AgAlGeSe2S2 (C2)

AgAlGeSe2S2 was derived from AgAlGeSe4 (I-4; itself a constructed crystal) by replacing 50% of the Se by S in an ordered pattern.

Structure relaxed by r2SCAN in our DFT code. Relaxed separately: the hybrid HSE06 (VASP) and PBEsol (our DFT code).

Computing times, on virtual CPUs of a shared AMD EPYC server
Method | k-points | One run
r2SCAN (our DFT code) | 6×6×6 | 2 min on 1 CPU
PBEsol (our DFT code) | 6×6×6 | 54 s on 1 CPU
r2SCAN+D3(BJ) (our DFT code) | 6×6×6 | 53 s on 1 CPU
TM (VASP) | 6×6×6 | not given
SCAN0 (VASP) | 3×3×3 | not given
HSE06 (VASP) | 3×3×3 | not given
One run is the wall time to compute the 7-atom cell from scratch, at fixed geometry with those k-points, plus any analysis of its bands, orbitals and charges, which differs between methods. Semilocal runs correct the energies, forces and stresses of SCAN0 (VASP) and HSE06 (VASP) for a coarse k-mesh, and a single run's time leaves them out.

The formation energy's elemental references include the S8 molecule. The HSE06 k-mesh is coarse, which can put its gap about 0.05 eV off.

The crystal is monoclinic (C2). Its primitive cell in POSCAR format:
AgAlGeSe2S2
1.0
-2.8961 2.7951 5.0331
2.8961 -2.7951 5.0331
2.9579 2.8568 -5.0331
Al Ge S Se Ag
1 1 2 2 1
Direct
0.2449 0.7449 0.5
0.5014 0.5014 0
0.4019 0.8484 0.9807
0.8676 0.4212 0.0193
0.1214 0.1383 0.5357
0.6026 0.5857 0.4643
0.0102 0.0102 0

Property | Method and value
Band gap (eV) | r2SCAN gives 2.07, HSE06 gives 2.78, PBEsol gives 1.64
Formation energy (eV/atom) | r2SCAN gives −0.633, HSE06 gives −0.618, PBEsol gives −0.512
Volume per atom (Å³) | r2SCAN gives 23.79, HSE06 gives 23.98, PBEsol gives 22.81
Mean static permittivity | r2SCAN gives 8.8, PBEsol gives 10.2
Bulk modulus (GPa) | PBEsol gives 39
Harmonic-mean electron mass (m_e) | r2SCAN gives 0.264, HSE06 gives 0.255, PBEsol gives 0.217

In r2SCAN the valence edge is mainly Se p, S p and Ag d. TM in the program VASP disagrees on the harmonic-mean electron mass, giving 0.597 m_e. LDA in the program VASP disagrees on the harmonic-mean electron mass, giving 0.535 m_e.

At 0 K, r2SCAN finds no imaginary vibration at the zone centre. Its r2SCAN energy of mixing from AgAlGeSe4 and AgAlGeS4 in the I-4 structure is +3 meV/atom.